Relaxed crystal structures

Hf2CoSi2 (C2/m), relaxed in r2SCAN:
{"group": "C2/m", "cell": {"a": 9.708, "b": 3.882, "c": 9.315, "beta": 118.5}, "sites": [["Hf", "4i", 0.0025, 0, 0.1756], ["Hf", "4i", 0.1868, 0, 0.5998], ["Co", "4i", 0.275, 0, 0.1277], ["Si", "4i", 0.3558, 0, 0.9301], ["Si", "4i", 0.4864, 0, 0.6235]]}

CeIr3Si2 (Imma), relaxed in r2SCAN:
{"group": "Imma", "cell": {"a": 7.176, "b": 9.754, "c": 5.615}, "sites": [["Ce", "4e", 0, 0.25, 0.7186], ["Ir", "4c", 0.25, 0.25, 0.25], ["Ir", "8f", 0.2813, 0, 0], ["Si", "8h", 0, 0.079, 0.2]]}
